Relaxed structures: Pm-3m RuAl(110) on R-3 Mo3Te4(10-11)

12 cells of RuAl(110) on 3 of Mo3Te4(10-11), with [1-1-1] along [1-210]; the film is strained by +1.1% and −0.4% in the plane and −0.1% along its normal. The learned potential PET-MAD placed the film on the substrate, for up to three pairs of terminations. DFT then relaxed up to 6 Å on each side of the interface, with the rest of the substrate held and the rest of the film rigid, and the same atoms of each slab alone.

The interface (72 Al, 36 Mo, 72 Ru and 48 Te atoms), relaxed in r2SCAN+rVV10:
228
Lattice="-7.424 7.1072 0 -6.494 -14.2145 0 0 0 38.4" pbc="T T F"
Te -5.327 -10.482 6.871
Te -5.637 -3.375 6.871
Te -5.947 3.732 6.871
Te -8.781 -9.19 7.547
Te -9.091 -2.083 7.547
Te -1.977 -2.083 7.547
Te -11.797 -6.829 7.843
Te -4.683 -6.829 7.843
Te -4.993 0.279 7.843
Mo -10.443 -4.419 7.877
Mo -3.329 -4.419 7.877
Mo -3.639 2.688 7.877
Te -8.207 -5.779 8.711
Te -8.517 1.329 8.711
Te -1.403 1.329 8.711
Mo -11.112 -9.379 9.026
Mo -11.422 -2.272 9.026
Mo -4.308 -2.272 9.026
Mo -5.349 -11.711 9.317
Mo -5.659 -4.604 9.317
Mo -5.969 2.504 9.317
Mo -8.88 -10.524 9.939
Mo -9.19 -3.417 9.939
Mo -2.076 -3.417 9.939
Mo -10.566 -5.809 10.187
Mo -3.452 -5.809 10.187
Mo -3.762 1.299 10.187
Te -6.319 -9.368 10.484
Te -6.629 -2.261 10.484
Te -6.939 4.846 10.484
Te -9.881 -8.341 11.33
Te -10.191 -1.233 11.33
Te -3.077 -1.233 11.33
Mo -11.504 -3.635 11.437
Mo -4.39 -3.635 11.437
Mo -4.7 3.473 11.437
Te -12.861 -6.003 11.66
Te -5.747 -6.003 11.66
Te -6.057 1.104 11.66
Te -8.794 -11.878 12.316
Te -9.104 -4.771 12.316
Te -9.414 2.336 12.316
Te -5.124 -10.091 13.992
Te -5.434 -2.984 13.992
Te -5.744 4.123 13.992
Te -8.539 -8.874 14.633
Te -8.78 -1.765 14.587
Te -1.647 -1.755 14.626
Te -4.36 -6.533 14.914
Mo -10.153 -4.147 14.875
Mo -3.01 -4.139 14.854
Mo -3.35 2.953 14.886
Te -11.49 -6.594 15.014
Te -4.674 0.544 14.98
Te -7.517 -12.586 15.615
Te -8.148 1.586 15.642
Te -7.849 -5.448 15.698
Mo -3.925 -1.999 16.14
Mo -11.071 -1.929 16.064
Mo -10.769 -9.136 16.242
Mo -5.266 -4.351 16.356
Mo -12.415 -4.316 16.373
Mo -5.608 2.755 16.411
Mo -8.466 -10.286 16.933
Mo -1.617 -3.219 16.896
Mo -8.829 -3.118 16.928
Mo -3.042 -5.544 17.145
Mo -10.158 -5.545 17.154
Mo -3.277 1.478 17.176
Te -5.938 -9.073 17.568
Te -6.209 -2.11 17.711
Te -6.469 4.952 18.051
Te -2.412 -1.032 18.397
Te -9.314 -8.116 18.512
Mo -3.849 -3.369 18.522
Mo -11.117 -3.271 18.463
Te -9.791 -0.876 18.574
Te -5.554 1.187 18.607
Mo -4.136 3.611 18.623
Te -12.394 -5.751 18.76
Te -5.26 -5.761 18.824
Te -8.08 -11.805 19.059
Te -8.677 -4.569 19.104
Te -8.848 2.379 19.132
Ru -4.255 -7.523 20.832
Ru -10.884 -4.543 20.849
Ru -5.147 -3.459 20.949
Ru -2.117 -2.82 20.905
Ru -8.744 0.226 20.92
Ru -6.52 4.887 20.923
Ru -6.363 -12.283 20.977
Ru -10.076 -8.72 20.989
Ru -2.897 1.366 21.011
Al -5.332 -9.867 21.099
Ru -7.212 -8.123 21.112
Ru -5.731 0.766 21.129
Al -11.928 -7.029 21.246
Al -3.248 -5.162 21.233
Al -9.825 -2.192 21.202
Al -6.894 -1.55 21.173
Al -4.004 -1.101 21.157
Al -0.955 -0.461 21.183
Al -8.295 -10.426 21.332
Al -9.053 -6.383 21.334
Al -4.706 3.16 21.28
Al -6.191 -5.814 21.353
Ru -7.949 -3.955 21.351
Al -7.501 2.579 21.354
Al -7.88 -12.597 23.143
Al -3.566 -3.091 23.102
Ru -2.475 -0.747 23.148
Al -10.204 -0.13 23.09
Al -8.027 4.615 23.127
Ru -6.765 -10.216 23.219
Al -11.588 -9.02 23.161
Al -8.656 -8.446 23.206
Al -5.703 -7.847 23.16
Ru -13.443 -7.251 23.204
Ru -4.632 -5.477 23.224
Al -12.353 -4.878 23.168
Ru -11.296 -2.496 23.163
Ru -8.351 -1.894 23.219
Ru -5.42 -1.327 23.213
Al -7.29 0.454 23.175
Al -4.301 1.025 23.223
Ru -9.127 2.251 23.185
Ru -9.736 -10.816 23.273
Ru -10.521 -6.664 23.266
Ru -7.59 -6.072 23.333
Al -9.502 -4.294 23.26
Al -6.427 -3.67 23.299
Ru -6.144 2.834 23.304
Ru -6.414 -12.283 25.281
Al -8.248 -10.498 25.32
Al -5.317 -9.902 25.31
Ru -10.125 -8.739 25.303
Ru -7.177 -8.14 25.304
Ru -4.232 -7.538 25.271
Al -11.995 -6.959 25.326
Al -6.079 -5.759 25.344
Al -3.151 -5.173 25.31
Ru -10.92 -4.58 25.308
Ru -7.964 -3.984 25.314
Ru -4.981 -3.385 25.307
Ru -2.086 -2.793 25.267
Al -9.827 -2.214 25.296
Al -6.874 -1.621 25.317
Al -3.931 -1.012 25.293
Al -1 -0.442 25.291
Ru -8.742 0.159 25.279
Ru -5.806 0.749 25.298
Ru -2.833 1.34 25.297
Al -7.675 2.527 25.32
Ru -6.572 4.891 25.288
Al -9.06 -6.363 25.357
Al -4.696 3.114 25.36
Al -7.879 -12.575 27.398
Ru -9.735 -10.799 27.414
Ru -6.796 -10.206 27.414
Al -11.591 -9.022 27.398
Al -8.652 -8.429 27.398
Al -5.714 -7.837 27.398
Ru -13.447 -7.245 27.414
Ru -10.508 -6.653 27.414
Ru -7.57 -6.06 27.414
Ru -4.632 -5.468 27.414
Al -12.364 -4.876 27.398
Al -9.426 -4.283 27.398
Al -6.488 -3.691 27.398
Al -3.549 -3.099 27.398
Ru -11.282 -2.507 27.414
Ru -8.344 -1.915 27.414
Ru -5.405 -1.322 27.414
Ru -2.467 -0.73 27.414
Al -10.2 -0.138 27.398
Al -7.261 0.455 27.398
Al -4.323 1.047 27.398
Ru -9.117 2.231 27.414
Ru -6.179 2.824 27.414
Al -8.035 4.601 27.398
Ru -6.408 -12.281 29.477
Al -8.264 -10.504 29.512
Al -5.326 -9.912 29.512
Ru -10.12 -8.727 29.477
Ru -7.182 -8.135 29.477
Ru -4.244 -7.543 29.477
Al -11.976 -6.951 29.512
Al -9.038 -6.358 29.512
Al -6.1 -5.766 29.512
Al -3.161 -5.174 29.512
Ru -10.894 -4.582 29.477
Ru -7.956 -3.989 29.477
Ru -5.017 -3.397 29.477
Ru -2.079 -2.805 29.477
Al -9.812 -2.213 29.512
Al -6.873 -1.62 29.512
Al -3.935 -1.028 29.512
Al -0.997 -0.436 29.512
Ru -8.729 0.157 29.477
Ru -5.791 0.749 29.477
Ru -2.853 1.341 29.477
Al -7.647 2.526 29.512
Al -4.709 3.118 29.512
Ru -6.565 4.895 29.477
Al -7.876 -12.575 31.542
Al -11.588 -9.021 31.542
Al -8.65 -8.429 31.542
Al -5.711 -7.837 31.542
Al -12.362 -4.875 31.542
Al -9.423 -4.283 31.542
Al -6.485 -3.691 31.542
Al -3.547 -3.099 31.542
Al -10.197 -0.137 31.542
Al -7.259 0.455 31.542
Al -4.32 1.047 31.542
Al -8.032 4.601 31.542
Ru -9.732 -10.799 31.576
Ru -6.794 -10.206 31.576
Ru -13.444 -7.245 31.576
Ru -10.506 -6.653 31.576
Ru -7.568 -6.06 31.576
Ru -4.629 -5.468 31.576
Ru -11.28 -2.507 31.576
Ru -8.341 -1.914 31.576
Ru -5.403 -1.322 31.576
Ru -2.465 -0.73 31.576
Ru -9.115 2.231 31.576
Ru -6.177 2.824 31.576

The strained slab of Pm-3m RuAl(110) alone (72 Al and 72 Ru atoms), relaxed in r2SCAN+rVV10:
144
Lattice="-7.424 7.1072 0 -6.494 -14.2145 0 0 0 24" pbc="T T F"
Ru -6.395 -12.279 6.768
Al -8.251 -10.502 6.796
Al -5.313 -9.91 6.796
Ru -10.107 -8.726 6.768
Ru -7.169 -8.133 6.768
Ru -4.23 -7.541 6.768
Al -11.963 -6.949 6.796
Al -9.025 -6.356 6.796
Al -6.086 -5.764 6.796
Al -3.148 -5.172 6.796
Ru -10.881 -4.58 6.768
Ru -7.942 -3.987 6.768
Ru -5.004 -3.395 6.768
Ru -2.066 -2.803 6.768
Al -9.798 -2.211 6.796
Al -6.86 -1.618 6.796
Al -3.922 -1.026 6.796
Al -0.983 -0.434 6.796
Ru -8.716 0.158 6.768
Ru -5.778 0.751 6.768
Ru -2.839 1.343 6.768
Al -7.634 2.528 6.796
Al -4.695 3.12 6.796
Ru -6.551 4.897 6.768
Al -7.864 -12.577 8.847
Al -11.576 -9.023 8.847
Al -8.638 -8.431 8.847
Al -5.699 -7.838 8.847
Al -12.35 -4.877 8.847
Al -9.412 -4.285 8.847
Al -6.473 -3.692 8.847
Al -3.535 -3.1 8.847
Al -10.185 -0.139 8.847
Al -7.247 0.453 8.847
Al -4.309 1.046 8.847
Al -8.02 4.599 8.847
Ru -9.72 -10.8 8.871
Ru -6.782 -10.207 8.871
Ru -13.432 -7.246 8.871
Ru -10.494 -6.654 8.871
Ru -7.555 -6.062 8.871
Ru -4.617 -5.469 8.871
Ru -11.267 -2.508 8.871
Ru -8.329 -1.916 8.871
Ru -5.391 -1.323 8.871
Ru -2.453 -0.731 8.871
Ru -9.103 2.23 8.871
Ru -6.165 2.823 8.871
Ru -6.395 -12.28 10.942
Ru -10.107 -8.726 10.942
Ru -7.169 -8.134 10.942
Ru -4.231 -7.542 10.942
Ru -10.881 -4.58 10.942
Ru -7.943 -3.988 10.942
Ru -5.004 -3.396 10.942
Ru -2.066 -2.803 10.942
Ru -8.716 0.158 10.942
Ru -5.778 0.75 10.942
Ru -2.84 1.342 10.942
Ru -6.552 4.896 10.942
Al -8.251 -10.503 10.952
Al -5.313 -9.911 10.952
Al -11.963 -6.949 10.952
Al -9.025 -6.357 10.952
Al -6.087 -5.765 10.952
Al -3.148 -5.172 10.952
Al -9.799 -2.211 10.952
Al -6.86 -1.619 10.952
Al -3.922 -1.026 10.952
Al -0.984 -0.434 10.952
Al -7.634 2.527 10.952
Al -4.696 3.119 10.952
Al -7.865 -12.575 13.037
Al -11.577 -9.022 13.037
Al -8.639 -8.43 13.037
Al -5.7 -7.837 13.037
Al -12.351 -4.876 13.037
Al -9.412 -4.284 13.037
Al -6.474 -3.691 13.037
Al -3.536 -3.099 13.037
Al -10.186 -0.138 13.037
Al -7.248 0.455 13.037
Al -4.309 1.047 13.037
Al -8.021 4.6 13.037
Ru -9.721 -10.799 13.053
Ru -6.783 -10.206 13.053
Ru -13.433 -7.245 13.053
Ru -10.495 -6.653 13.053
Ru -7.556 -6.061 13.053
Ru -4.618 -5.468 13.053
Ru -11.268 -2.507 13.053
Ru -8.33 -1.915 13.053
Ru -5.392 -1.322 13.053
Ru -2.453 -0.73 13.053
Ru -9.104 2.231 13.053
Ru -6.165 2.824 13.053
Ru -6.395 -12.281 15.116
Ru -10.107 -8.728 15.116
Ru -7.168 -8.135 15.116
Ru -4.23 -7.543 15.116
Ru -10.88 -4.582 15.116
Ru -7.942 -3.989 15.116
Ru -5.004 -3.397 15.116
Ru -2.065 -2.805 15.116
Ru -8.716 0.156 15.116
Ru -5.777 0.749 15.116
Ru -2.839 1.341 15.116
Ru -6.551 4.895 15.116
Al -8.251 -10.505 15.151
Al -5.312 -9.912 15.151
Al -11.963 -6.951 15.151
Al -9.024 -6.359 15.151
Al -6.086 -5.766 15.151
Al -3.148 -5.174 15.151
Al -9.798 -2.213 15.151
Al -6.86 -1.621 15.151
Al -3.921 -1.028 15.151
Al -0.983 -0.436 15.151
Al -7.633 2.525 15.151
Al -4.695 3.118 15.151
Al -7.862 -12.575 17.181
Ru -9.718 -10.799 17.215
Ru -6.78 -10.206 17.215
Al -11.574 -9.021 17.181
Al -8.636 -8.429 17.181
Al -5.697 -7.837 17.181
Ru -13.431 -7.245 17.215
Ru -10.492 -6.653 17.215
Ru -7.554 -6.06 17.215
Ru -4.615 -5.468 17.215
Al -12.348 -4.875 17.181
Al -9.409 -4.283 17.181
Al -6.471 -3.691 17.181
Al -3.533 -3.099 17.181
Ru -11.266 -2.507 17.215
Ru -8.327 -1.915 17.215
Ru -5.389 -1.322 17.215
Ru -2.451 -0.73 17.215
Al -10.183 -0.137 17.181
Al -7.245 0.455 17.181
Al -4.306 1.047 17.181
Ru -9.101 2.231 17.215
Ru -6.163 2.824 17.215
Al -8.018 4.601 17.181
